Relaxed structures from a DFT study of Pt on Ru's site at the coherent twin boundary on (10-12) in Ru (P63/mmc)

They can include metastable forms and reference structures, such as a clean host or a free molecule. Learned potentials proposed many of the starting structures, and made any amorphous part.

A guest at one site (PtRu263), relaxed in r2SCAN:
264
Lattice="8.1128 -6.3332 0 8.1128 6.3332 0 0 0 34.8499" pbc="T T T"
Ru 2.705 -0.398 0.456
Ru 5.409 -0.398 0.457
Ru 8.113 -0.398 0.457
Ru 10.817 -0.398 0.457
Ru 13.521 -0.398 0.457
Ru 8.112 5.935 0.456
Ru 5.409 -4.146 0.976
Ru 8.113 -4.149 0.975
Ru 10.817 -4.149 0.975
Ru 5.408 2.187 0.976
Ru 8.113 2.187 0.977
Ru 10.817 2.187 0.977
Ru 4.056 -2.138 2.015
Ru 6.762 -2.139 2.013
Ru 9.465 -2.137 2.014
Ru 12.168 -2.139 2.013
Ru 6.761 4.195 2.015
Ru 9.465 4.193 2.014
Ru 1.352 0.456 2.556
Ru 4.055 0.454 2.552
Ru 6.76 0.455 2.555
Ru 9.465 0.456 2.557
Ru 12.17 0.455 2.555
Ru 14.875 0.454 2.552
Ru 5.407 -3.859 3.612
Ru 8.114 -3.861 3.612
Ru 10.816 -3.861 3.612
Ru 5.41 2.474 3.612
Ru 8.112 2.473 3.612
Ru 10.818 2.473 3.612
Ru 2.704 -1.272 4.107
Ru 5.409 -1.269 4.104
Ru 8.109 -1.273 4.1
Ru 10.821 -1.273 4.1
Ru 13.521 -1.269 4.104
Ru 8.113 5.061 4.107
Ru 1.352 0.717 5.185
Ru 4.057 0.72 5.185
Ru 6.761 0.719 5.183
Ru 9.465 0.717 5.189
Ru 12.168 0.719 5.183
Ru 14.873 0.72 5.185
Ru 4.054 -3.034 5.723
Ru 6.757 -3.036 5.711
Ru 9.465 -3.032 5.722
Ru 12.173 -3.036 5.711
Ru 6.763 3.299 5.723
Ru 9.465 3.3 5.716
Ru 2.704 -1.034 6.69
Ru 5.405 -1.036 6.682
Ru 8.094 -1.046 6.66
Ru 10.836 -1.046 6.66
Ru 13.525 -1.036 6.682
Ru 8.113 5.299 6.69
Ru 8.111 -4.646 7.329
Ru 2.706 1.687 7.329
Ru 5.407 1.697 7.329
Ru 8.096 1.711 7.319
Ru 10.834 1.711 7.319
Ru 13.523 1.697 7.329
Ru 6.768 -2.75 8.64
Ru 9.465 -2.792 8.64
Ru 12.162 -2.75 8.64
Ru 4.061 -2.743 8.64
Ru 1.352 -0.159 8.64
Ru 4.07 -0.159 8.64
Ru 6.745 -0.161 8.64
Pt 9.465 -0.15 8.64
Ru 12.185 -0.161 8.64
Ru 14.86 -0.159 8.64
Ru 6.756 3.591 8.64
Ru 9.465 3.599 8.64
Ru 8.111 -4.646 9.95
Ru 2.706 1.687 9.95
Ru 5.407 1.697 9.951
Ru 8.096 1.711 9.96
Ru 10.834 1.711 9.96
Ru 13.523 1.697 9.951
Ru 2.704 -1.034 10.589
Ru 5.405 -1.036 10.598
Ru 8.094 -1.046 10.62
Ru 10.836 -1.046 10.62
Ru 13.525 -1.036 10.598
Ru 8.113 5.299 10.589
Ru 4.054 -3.034 11.557
Ru 6.757 -3.036 11.568
Ru 9.465 -3.032 11.557
Ru 12.173 -3.036 11.568
Ru 6.763 3.299 11.557
Ru 9.465 3.3 11.563
Ru 1.352 0.717 12.094
Ru 4.057 0.72 12.095
Ru 6.761 0.719 12.096
Ru 9.465 0.717 12.091
Ru 12.168 0.719 12.096
Ru 14.873 0.72 12.095
Ru 2.704 -1.272 13.172
Ru 5.409 -1.269 13.175
Ru 8.109 -1.273 13.179
Ru 10.821 -1.273 13.179
Ru 13.521 -1.269 13.175
Ru 8.113 5.061 13.172
Ru 5.407 -3.859 13.667
Ru 8.114 -3.861 13.667
Ru 10.816 -3.861 13.667
Ru 5.41 2.474 13.667
Ru 8.112 2.473 13.668
Ru 10.818 2.473 13.668
Ru 1.352 0.456 14.723
Ru 4.055 0.454 14.727
Ru 6.76 0.455 14.724
Ru 9.465 0.456 14.723
Ru 12.17 0.455 14.724
Ru 14.875 0.454 14.727
Ru 4.056 -2.138 15.265
Ru 6.762 -2.139 15.267
Ru 9.465 -2.137 15.265
Ru 12.168 -2.139 15.267
Ru 6.761 4.195 15.265
Ru 9.465 4.193 15.265
Ru 5.409 -4.146 16.303
Ru 8.113 -4.149 16.305
Ru 10.817 -4.149 16.305
Ru 5.408 2.187 16.303
Ru 8.113 2.187 16.303
Ru 10.817 2.187 16.303
Ru 2.705 -0.398 16.823
Ru 5.409 -0.398 16.822
Ru 8.113 -0.398 16.822
Ru 10.817 -0.398 16.822
Ru 13.521 -0.398 16.822
Ru 8.112 5.935 16.823
Ru 4.056 -2.418 17.888
Ru 6.761 -2.417 17.888
Ru 9.465 -2.418 17.888
Ru 12.169 -2.417 17.888
Ru 6.761 3.916 17.888
Ru 9.465 3.918 17.886
Ru 6.761 -5.002 18.408
Ru 9.465 -5.001 18.407
Ru 4.057 1.331 18.408
Ru 6.761 1.332 18.407
Ru 9.465 1.332 18.407
Ru 12.169 1.332 18.407
Ru 2.704 -0.677 19.444
Ru 5.409 -0.677 19.444
Ru 8.113 -0.677 19.444
Ru 10.817 -0.677 19.444
Ru 13.521 -0.677 19.444
Ru 8.113 5.656 19.444
Ru 5.408 -3.27 19.985
Ru 8.113 -3.27 19.985
Ru 10.817 -3.27 19.985
Ru 5.409 3.063 19.985
Ru 8.113 3.063 19.985
Ru 10.817 3.063 19.985
Ru 1.352 1.045 21.042
Ru 4.057 1.046 21.042
Ru 6.761 1.044 21.042
Ru 9.465 1.045 21.042
Ru 12.169 1.044 21.042
Ru 14.873 1.046 21.042
Ru 4.056 -1.544 21.537
Ru 6.761 -1.544 21.536
Ru 9.465 -1.544 21.536
Ru 12.169 -1.544 21.536
Ru 6.761 4.789 21.537
Ru 9.465 4.789 21.536
Ru 5.409 -3.534 22.615
Ru 8.113 -3.534 22.615
Ru 10.817 -3.534 22.615
Ru 5.408 2.799 22.615
Ru 8.113 2.799 22.615
Ru 10.817 2.799 22.615
Ru 8.113 -6.115 23.146
Ru 2.704 0.218 23.146
Ru 5.409 0.218 23.146
Ru 8.112 0.218 23.146
Ru 10.817 0.218 23.146
Ru 13.521 0.218 23.146
Ru 4.057 -1.779 24.115
Ru 6.761 -1.78 24.115
Ru 9.465 -1.779 24.115
Ru 12.169 -1.78 24.115
Ru 6.761 4.554 24.115
Ru 9.465 4.554 24.115
Ru 6.761 -4.509 24.755
Ru 9.465 -4.51 24.756
Ru 4.056 1.824 24.755
Ru 6.761 1.824 24.756
Ru 9.465 1.825 24.755
Ru 12.169 1.824 24.756
Ru 5.409 -2.657 26.065
Ru 8.113 -2.657 26.065
Ru 10.817 -2.657 26.065
Ru 2.704 -0.068 26.065
Ru 5.409 -0.068 26.065
Ru 8.113 -0.068 26.065
Ru 10.817 -0.068 26.065
Ru 13.521 -0.068 26.065
Ru 5.409 3.676 26.065
Ru 8.113 3.677 26.065
Ru 10.817 3.677 26.065
Ru 8.113 6.265 26.065
Ru 6.761 -4.509 27.374
Ru 9.465 -4.51 27.373
Ru 4.056 1.824 27.374
Ru 6.761 1.824 27.373
Ru 9.465 1.825 27.374
Ru 12.169 1.824 27.373
Ru 4.057 -1.779 28.014
Ru 6.761 -1.78 28.014
Ru 9.465 -1.779 28.015
Ru 12.169 -1.78 28.014
Ru 6.761 4.554 28.014
Ru 9.465 4.554 28.014
Ru 8.113 -6.115 28.983
Ru 2.704 0.218 28.983
Ru 5.409 0.218 28.983
Ru 8.112 0.218 28.983
Ru 10.817 0.218 28.983
Ru 13.521 0.218 28.983
Ru 5.409 -3.534 29.514
Ru 8.113 -3.534 29.514
Ru 10.817 -3.534 29.514
Ru 5.408 2.799 29.514
Ru 8.113 2.799 29.514
Ru 10.817 2.799 29.514
Ru 4.056 -1.544 30.592
Ru 6.761 -1.544 30.593
Ru 9.465 -1.544 30.593
Ru 12.169 -1.544 30.593
Ru 6.761 4.789 30.592
Ru 9.465 4.789 30.593
Ru 1.352 1.045 31.087
Ru 4.057 1.046 31.087
Ru 6.761 1.044 31.087
Ru 9.465 1.045 31.087
Ru 12.169 1.044 31.087
Ru 14.873 1.046 31.087
Ru 5.408 -3.27 32.144
Ru 8.113 -3.27 32.144
Ru 10.817 -3.27 32.144
Ru 5.409 3.063 32.144
Ru 8.113 3.063 32.144
Ru 10.817 3.063 32.144
Ru 2.704 -0.677 32.685
Ru 5.409 -0.677 32.685
Ru 8.113 -0.677 32.685
Ru 10.817 -0.677 32.685
Ru 13.521 -0.677 32.685
Ru 8.113 5.656 32.685
Ru 6.761 -5.002 33.722
Ru 9.465 -5.001 33.722
Ru 4.057 1.331 33.722
Ru 6.761 1.332 33.723
Ru 9.465 1.332 33.722
Ru 12.169 1.332 33.723
Ru 4.056 -2.418 34.241
Ru 6.761 -2.417 34.241
Ru 9.465 -2.418 34.241
Ru 12.169 -2.417 34.241
Ru 6.761 3.916 34.241
Ru 9.465 3.918 34.243

A guest at one site (PtRu263), relaxed in r2SCAN:
264
Lattice="8.1128 -6.3332 0 8.1128 6.3332 0 0 0 34.8499" pbc="T T T"
Ru 2.704 -0.399 0.456
Ru 5.408 -0.397 0.458
Ru 8.112 -0.397 0.458
Ru 10.818 -0.397 0.458
Ru 13.522 -0.397 0.458
Ru 8.113 5.934 0.456
Ru 5.409 -4.146 0.977
Ru 8.113 -4.148 0.975
Ru 10.817 -4.148 0.975
Ru 5.408 2.187 0.977
Ru 8.112 2.185 0.975
Ru 10.818 2.185 0.975
Ru 4.056 -2.139 2.013
Ru 6.76 -2.138 2.014
Ru 9.465 -2.137 2.013
Ru 12.17 -2.138 2.014
Ru 6.761 4.194 2.013
Ru 9.465 4.196 2.016
Ru 1.352 0.454 2.553
Ru 4.057 0.457 2.556
Ru 6.76 0.455 2.556
Ru 9.465 0.457 2.555
Ru 12.17 0.455 2.556
Ru 14.873 0.457 2.556
Ru 5.411 -3.859 3.612
Ru 8.113 -3.862 3.609
Ru 10.817 -3.862 3.609
Ru 5.407 2.474 3.612
Ru 8.113 2.473 3.61
Ru 10.817 2.473 3.61
Ru 2.706 -1.272 4.106
Ru 5.409 -1.27 4.108
Ru 8.112 -1.273 4.103
Ru 10.818 -1.273 4.103
Ru 13.521 -1.27 4.108
Ru 8.112 5.061 4.106
Ru 1.352 0.718 5.181
Ru 4.059 0.721 5.188
Ru 6.765 0.715 5.189
Ru 9.465 0.722 5.185
Ru 12.165 0.715 5.189
Ru 14.871 0.721 5.188
Ru 4.058 -3.034 5.715
Ru 6.763 -3.032 5.719
Ru 9.465 -3.041 5.698
Ru 12.167 -3.032 5.719
Ru 6.759 3.299 5.715
Ru 9.465 3.306 5.721
Ru 2.705 -1.036 6.686
Ru 5.411 -1.038 6.688
Ru 8.116 -1.024 6.68
Ru 10.814 -1.024 6.68
Ru 13.519 -1.038 6.688
Ru 8.112 5.297 6.686
Ru 8.102 -4.672 7.308
Ru 2.715 1.661 7.308
Ru 5.411 1.692 7.329
Ru 8.109 1.699 7.33
Ru 10.82 1.699 7.33
Ru 13.519 1.692 7.329
Ru 4.064 -2.752 8.64
Ru 6.736 -2.754 8.64
Ru 12.194 -2.754 8.64
Pt 9.465 -2.718 8.64
Ru 1.352 -0.167 8.64
Ru 4.062 -0.165 8.64
Ru 6.761 -0.161 8.64
Ru 12.169 -0.161 8.64
Ru 14.868 -0.165 8.64
Ru 9.465 -0.121 8.64
Ru 6.753 3.581 8.64
Ru 9.465 3.589 8.64
Ru 8.109 1.699 9.95
Ru 10.82 1.699 9.95
Ru 8.102 -4.672 9.971
Ru 2.715 1.661 9.971
Ru 5.411 1.692 9.95
Ru 13.519 1.692 9.95
Ru 2.705 -1.036 10.593
Ru 5.411 -1.038 10.591
Ru 8.116 -1.024 10.6
Ru 10.814 -1.024 10.6
Ru 13.519 -1.038 10.591
Ru 8.112 5.297 10.593
Ru 4.058 -3.034 11.565
Ru 6.763 -3.032 11.561
Ru 9.465 -3.041 11.582
Ru 12.167 -3.032 11.561
Ru 6.759 3.299 11.565
Ru 9.465 3.306 11.558
Ru 1.352 0.718 12.098
Ru 4.059 0.721 12.091
Ru 6.765 0.715 12.09
Ru 9.465 0.722 12.094
Ru 12.165 0.715 12.09
Ru 14.871 0.721 12.091
Ru 2.706 -1.272 13.173
Ru 5.409 -1.27 13.172
Ru 8.112 -1.273 13.176
Ru 10.818 -1.273 13.176
Ru 13.521 -1.27 13.172
Ru 8.112 5.061 13.173
Ru 5.411 -3.859 13.667
Ru 8.113 -3.862 13.67
Ru 10.817 -3.862 13.67
Ru 5.407 2.474 13.667
Ru 8.113 2.473 13.669
Ru 10.817 2.473 13.669
Ru 1.352 0.454 14.726
Ru 4.057 0.457 14.723
Ru 6.76 0.455 14.723
Ru 9.465 0.457 14.724
Ru 12.17 0.455 14.723
Ru 14.873 0.457 14.723
Ru 4.056 -2.139 15.266
Ru 6.76 -2.138 15.266
Ru 9.465 -2.137 15.266
Ru 12.17 -2.138 15.266
Ru 6.761 4.194 15.266
Ru 9.465 4.196 15.263
Ru 5.409 -4.146 16.302
Ru 8.113 -4.148 16.304
Ru 10.817 -4.148 16.304
Ru 5.408 2.187 16.302
Ru 8.112 2.185 16.304
Ru 10.818 2.185 16.304
Ru 2.704 -0.399 16.824
Ru 5.408 -0.397 16.822
Ru 8.112 -0.397 16.821
Ru 10.818 -0.397 16.821
Ru 13.522 -0.397 16.822
Ru 8.113 5.934 16.824
Ru 4.057 -2.416 17.887
Ru 6.761 -2.417 17.889
Ru 9.465 -2.417 17.888
Ru 12.169 -2.417 17.889
Ru 6.76 3.917 17.887
Ru 9.465 3.917 17.887
Ru 6.761 -5.001 18.407
Ru 9.465 -5.002 18.408
Ru 4.057 1.332 18.407
Ru 6.76 1.332 18.407
Ru 9.465 1.334 18.405
Ru 12.169 1.332 18.407
Ru 2.705 -0.676 19.445
Ru 5.409 -0.677 19.445
Ru 8.113 -0.677 19.445
Ru 10.817 -0.677 19.445
Ru 13.521 -0.677 19.445
Ru 8.113 5.657 19.445
Ru 5.409 -3.27 19.985
Ru 8.113 -3.27 19.986
Ru 10.817 -3.27 19.986
Ru 5.408 3.063 19.985
Ru 8.113 3.064 19.985
Ru 10.817 3.064 19.985
Ru 1.352 1.046 21.042
Ru 4.056 1.045 21.042
Ru 6.761 1.046 21.042
Ru 9.465 1.045 21.042
Ru 12.169 1.046 21.042
Ru 14.873 1.045 21.042
Ru 4.057 -1.544 21.536
Ru 6.761 -1.544 21.536
Ru 9.465 -1.544 21.536
Ru 12.169 -1.544 21.536
Ru 6.761 4.79 21.536
Ru 9.465 4.789 21.536
Ru 5.409 -3.534 22.615
Ru 8.113 -3.534 22.615
Ru 10.817 -3.534 22.615
Ru 5.409 2.8 22.615
Ru 8.113 2.799 22.615
Ru 10.817 2.799 22.615
Ru 8.113 -6.115 23.147
Ru 2.704 0.218 23.147
Ru 5.409 0.218 23.146
Ru 8.113 0.218 23.147
Ru 10.817 0.218 23.147
Ru 13.521 0.218 23.146
Ru 4.056 -1.779 24.115
Ru 6.761 -1.778 24.115
Ru 9.465 -1.779 24.115
Ru 12.169 -1.778 24.115
Ru 6.761 4.554 24.115
Ru 9.465 4.554 24.115
Ru 6.76 -4.509 24.756
Ru 9.465 -4.509 24.755
Ru 4.057 1.824 24.756
Ru 6.761 1.825 24.755
Ru 9.465 1.824 24.756
Ru 12.169 1.825 24.755
Ru 5.409 -2.656 26.065
Ru 8.113 -2.657 26.065
Ru 10.817 -2.657 26.065
Ru 2.704 -0.067 26.065
Ru 5.409 -0.067 26.065
Ru 8.113 -0.068 26.065
Ru 10.817 -0.068 26.065
Ru 13.521 -0.067 26.065
Ru 5.408 3.677 26.065
Ru 8.113 3.677 26.065
Ru 10.817 3.677 26.065
Ru 8.113 6.266 26.065
Ru 6.76 -4.509 27.373
Ru 9.465 -4.509 27.374
Ru 4.057 1.824 27.373
Ru 6.761 1.825 27.374
Ru 9.465 1.824 27.374
Ru 12.169 1.825 27.374
Ru 4.056 -1.779 28.014
Ru 6.761 -1.778 28.015
Ru 9.465 -1.779 28.014
Ru 12.169 -1.778 28.015
Ru 6.761 4.554 28.014
Ru 9.465 4.554 28.014
Ru 8.113 -6.115 28.983
Ru 2.704 0.218 28.983
Ru 5.409 0.218 28.983
Ru 8.113 0.218 28.983
Ru 10.817 0.218 28.983
Ru 13.521 0.218 28.983
Ru 5.409 -3.534 29.514
Ru 8.113 -3.534 29.514
Ru 10.817 -3.534 29.514
Ru 5.409 2.8 29.514
Ru 8.113 2.799 29.514
Ru 10.817 2.799 29.514
Ru 4.057 -1.544 30.593
Ru 6.761 -1.544 30.593
Ru 9.465 -1.544 30.593
Ru 12.169 -1.544 30.593
Ru 6.761 4.79 30.593
Ru 9.465 4.789 30.593
Ru 1.352 1.046 31.087
Ru 4.056 1.045 31.087
Ru 6.761 1.046 31.087
Ru 9.465 1.045 31.087
Ru 12.169 1.046 31.087
Ru 14.873 1.045 31.087
Ru 5.409 -3.27 32.144
Ru 8.113 -3.27 32.144
Ru 10.817 -3.27 32.144
Ru 5.408 3.063 32.144
Ru 8.113 3.064 32.145
Ru 10.817 3.064 32.145
Ru 2.705 -0.676 32.684
Ru 5.409 -0.677 32.684
Ru 8.113 -0.677 32.684
Ru 10.817 -0.677 32.684
Ru 13.521 -0.677 32.684
Ru 8.113 5.657 32.684
Ru 6.761 -5.001 33.722
Ru 9.465 -5.002 33.721
Ru 4.057 1.332 33.722
Ru 6.76 1.332 33.722
Ru 9.465 1.334 33.725
Ru 12.169 1.332 33.722
Ru 4.057 -2.416 34.242
Ru 6.761 -2.417 34.24
Ru 9.465 -2.417 34.241
Ru 12.169 -2.417 34.24
Ru 6.76 3.917 34.242
Ru 9.465 3.917 34.242

A guest at one site (PtRu263), relaxed in r2SCAN:
264
Lattice="8.1128 -6.3332 0 8.1128 6.3332 0 0 0 34.8499" pbc="T T T"
Ru 2.704 -0.402 0.457
Ru 5.408 -0.4 0.458
Ru 8.113 -0.401 0.458
Ru 10.818 -0.4 0.458
Ru 13.522 -0.402 0.457
Ru 8.113 5.933 0.457
Ru 5.408 -4.151 0.975
Ru 10.818 -4.151 0.975
Ru 8.113 -4.149 0.974
Ru 5.409 2.183 0.975
Ru 8.113 2.183 0.977
Ru 10.816 2.183 0.975
Ru 4.057 -2.141 2.013
Ru 6.761 -2.142 2.012
Ru 9.465 -2.142 2.012
Ru 12.168 -2.141 2.013
Ru 6.761 4.192 2.013
Ru 9.465 4.192 2.013
Ru 1.355 0.453 2.553
Ru 4.056 0.456 2.553
Ru 6.76 0.451 2.554
Ru 9.466 0.451 2.554
Ru 12.169 0.456 2.553
Ru 14.871 0.453 2.553
Ru 5.406 -3.864 3.606
Ru 8.113 -3.865 3.603
Ru 10.82 -3.864 3.606
Ru 5.411 2.471 3.613
Ru 8.113 2.468 3.614
Ru 10.815 2.471 3.613
Ru 2.707 -1.273 4.105
Ru 5.411 -1.279 4.114
Ru 8.113 -1.272 4.106
Ru 10.815 -1.279 4.114
Ru 13.519 -1.273 4.105
Ru 8.113 5.053 4.106
Ru 1.359 0.704 5.17
Ru 4.059 0.715 5.186
Ru 6.76 0.715 5.19
Ru 9.466 0.715 5.19
Ru 12.167 0.715 5.186
Ru 14.867 0.704 5.17
Ru 4.057 -3.033 5.713
Ru 6.747 -3.026 5.69
Ru 9.479 -3.026 5.69
Ru 12.169 -3.033 5.713
Ru 6.762 3.296 5.717
Ru 9.464 3.296 5.717
Ru 2.705 -1.038 6.683
Ru 5.412 -1.039 6.695
Ru 8.113 -1.042 6.69
Ru 10.814 -1.039 6.695
Ru 13.521 -1.038 6.683
Ru 8.113 5.277 6.683
Pt 8.113 -4.626 7.323
Ru 2.725 1.705 7.331
Ru 5.398 1.697 7.333
Ru 8.113 1.698 7.335
Ru 10.827 1.697 7.333
Ru 13.501 1.705 7.331
Ru 4.056 -2.746 8.649
Ru 12.17 -2.746 8.649
Ru 1.366 -0.166 8.645
Ru 4.052 -0.158 8.638
Ru 12.174 -0.158 8.638
Ru 14.86 -0.166 8.645
Ru 6.764 -0.144 8.641
Ru 9.462 -0.144 8.641
Ru 6.757 3.583 8.643
Ru 9.469 3.583 8.643
Ru 6.752 -2.707 8.701
Ru 9.473 -2.707 8.701
Ru 8.113 -4.673 9.993
Ru 2.708 1.692 9.956
Ru 5.408 1.692 9.955
Ru 8.113 1.7 9.952
Ru 10.818 1.692 9.955
Ru 13.518 1.692 9.956
Ru 2.706 -1.034 10.593
Ru 5.414 -1.035 10.586
Ru 8.113 -1.029 10.593
Ru 10.811 -1.035 10.586
Ru 13.52 -1.034 10.593
Ru 8.113 5.299 10.591
Ru 4.057 -3.03 11.562
Ru 6.761 -3.029 11.561
Ru 9.464 -3.029 11.561
Ru 12.169 -3.03 11.562
Ru 6.759 3.303 11.562
Ru 9.467 3.303 11.562
Ru 1.352 0.722 12.1
Ru 4.053 0.724 12.096
Ru 6.759 0.724 12.095
Ru 9.467 0.724 12.095
Ru 12.173 0.724 12.096
Ru 14.874 0.722 12.1
Ru 2.705 -1.268 13.171
Ru 5.408 -1.269 13.167
Ru 8.113 -1.267 13.171
Ru 10.818 -1.269 13.167
Ru 13.521 -1.268 13.171
Ru 8.113 5.062 13.174
Ru 5.409 -3.858 13.667
Ru 8.113 -3.856 13.668
Ru 10.817 -3.858 13.667
Ru 5.409 2.474 13.667
Ru 8.113 2.476 13.664
Ru 10.817 2.474 13.667
Ru 1.352 0.456 14.725
Ru 4.057 0.456 14.725
Ru 6.76 0.456 14.724
Ru 9.465 0.456 14.724
Ru 12.169 0.456 14.725
Ru 14.874 0.456 14.725
Ru 4.056 -2.136 15.264
Ru 6.76 -2.137 15.264
Ru 9.466 -2.137 15.264
Ru 12.169 -2.136 15.264
Ru 6.761 4.196 15.266
Ru 9.464 4.196 15.266
Ru 5.409 -4.145 16.302
Ru 8.113 -4.145 16.302
Ru 10.817 -4.145 16.302
Ru 5.408 2.188 16.301
Ru 8.113 2.186 16.304
Ru 10.817 2.188 16.301
Ru 2.705 -0.396 16.82
Ru 5.409 -0.396 16.82
Ru 8.113 -0.394 16.819
Ru 10.817 -0.396 16.82
Ru 13.521 -0.396 16.82
Ru 8.113 5.936 16.822
Ru 4.056 -2.416 17.888
Ru 6.761 -2.416 17.887
Ru 9.465 -2.416 17.887
Ru 12.169 -2.416 17.888
Ru 6.761 3.917 17.887
Ru 9.465 3.917 17.887
Ru 6.761 -5 18.407
Ru 9.465 -5 18.407
Ru 4.056 1.333 18.406
Ru 6.761 1.333 18.406
Ru 9.465 1.333 18.406
Ru 12.169 1.333 18.406
Ru 2.704 -0.676 19.443
Ru 5.409 -0.675 19.443
Ru 8.113 -0.676 19.444
Ru 10.817 -0.675 19.443
Ru 13.521 -0.676 19.443
Ru 8.113 5.658 19.443
Ru 5.409 -3.269 19.984
Ru 8.113 -3.268 19.984
Ru 10.817 -3.269 19.984
Ru 5.408 3.065 19.984
Ru 8.113 3.065 19.984
Ru 10.817 3.065 19.984
Ru 1.352 1.046 21.041
Ru 4.056 1.046 21.041
Ru 6.761 1.046 21.041
Ru 9.465 1.046 21.041
Ru 12.169 1.046 21.041
Ru 14.874 1.046 21.041
Ru 4.056 -1.543 21.536
Ru 6.761 -1.544 21.536
Ru 9.465 -1.544 21.536
Ru 12.169 -1.543 21.536
Ru 6.761 4.79 21.536
Ru 9.465 4.79 21.536
Ru 5.409 -3.533 22.614
Ru 8.113 -3.533 22.615
Ru 10.817 -3.533 22.614
Ru 5.408 2.8 22.614
Ru 8.113 2.8 22.614
Ru 10.817 2.8 22.614
Ru 8.113 -6.114 23.145
Ru 2.704 0.219 23.145
Ru 5.409 0.219 23.145
Ru 8.113 0.218 23.145
Ru 10.817 0.219 23.145
Ru 13.521 0.219 23.145
Ru 4.056 -1.779 24.114
Ru 6.761 -1.779 24.114
Ru 9.465 -1.779 24.114
Ru 12.169 -1.779 24.114
Ru 6.761 4.554 24.114
Ru 9.465 4.554 24.114
Ru 6.761 -4.509 24.755
Ru 9.465 -4.509 24.755
Ru 4.056 1.824 24.755
Ru 6.761 1.824 24.755
Ru 9.465 1.824 24.755
Ru 12.169 1.824 24.755
Ru 5.408 -2.657 26.063
Ru 8.113 -2.657 26.063
Ru 10.817 -2.657 26.063
Ru 2.704 -0.068 26.063
Ru 5.409 -0.068 26.065
Ru 8.113 -0.068 26.063
Ru 10.817 -0.068 26.065
Ru 13.521 -0.068 26.063
Ru 5.408 3.676 26.063
Ru 8.113 3.676 26.063
Ru 10.817 3.676 26.063
Ru 8.113 6.265 26.064
Ru 6.761 -4.509 27.373
Ru 9.465 -4.509 27.373
Ru 4.056 1.824 27.373
Ru 6.761 1.824 27.373
Ru 9.465 1.824 27.373
Ru 12.169 1.824 27.373
Ru 4.056 -1.781 28.014
Ru 6.761 -1.781 28.014
Ru 9.465 -1.781 28.014
Ru 12.169 -1.781 28.014
Ru 6.761 4.552 28.014
Ru 9.465 4.552 28.014
Ru 8.113 -6.116 28.982
Ru 2.704 0.217 28.982
Ru 5.409 0.216 28.982
Ru 8.113 0.216 28.982
Ru 10.817 0.216 28.982
Ru 13.521 0.217 28.982
Ru 5.409 -3.536 29.513
Ru 8.113 -3.536 29.513
Ru 10.817 -3.536 29.513
Ru 5.408 2.798 29.513
Ru 8.113 2.797 29.513
Ru 10.817 2.798 29.513
Ru 4.057 -1.546 30.592
Ru 6.761 -1.546 30.592
Ru 9.465 -1.546 30.592
Ru 12.169 -1.546 30.592
Ru 6.761 4.787 30.592
Ru 9.465 4.787 30.592
Ru 1.352 1.043 31.086
Ru 4.056 1.043 31.086
Ru 6.761 1.043 31.087
Ru 9.465 1.043 31.087
Ru 12.169 1.043 31.086
Ru 14.874 1.043 31.086
Ru 5.409 -3.271 32.144
Ru 8.113 -3.272 32.143
Ru 10.817 -3.271 32.144
Ru 5.408 3.062 32.143
Ru 8.113 3.062 32.143
Ru 10.817 3.062 32.143
Ru 2.704 -0.679 32.684
Ru 5.409 -0.679 32.685
Ru 8.113 -0.677 32.686
Ru 10.817 -0.679 32.685
Ru 13.521 -0.679 32.684
Ru 8.113 5.654 32.685
Ru 6.761 -5.004 33.72
Ru 9.465 -5.004 33.72
Ru 4.056 1.33 33.721
Ru 6.76 1.329 33.721
Ru 9.465 1.329 33.721
Ru 12.169 1.33 33.721
Ru 4.056 -2.419 34.24
Ru 6.761 -2.42 34.24
Ru 9.465 -2.42 34.24
Ru 12.169 -2.419 34.24
Ru 6.761 3.912 34.24
Ru 9.465 3.912 34.24
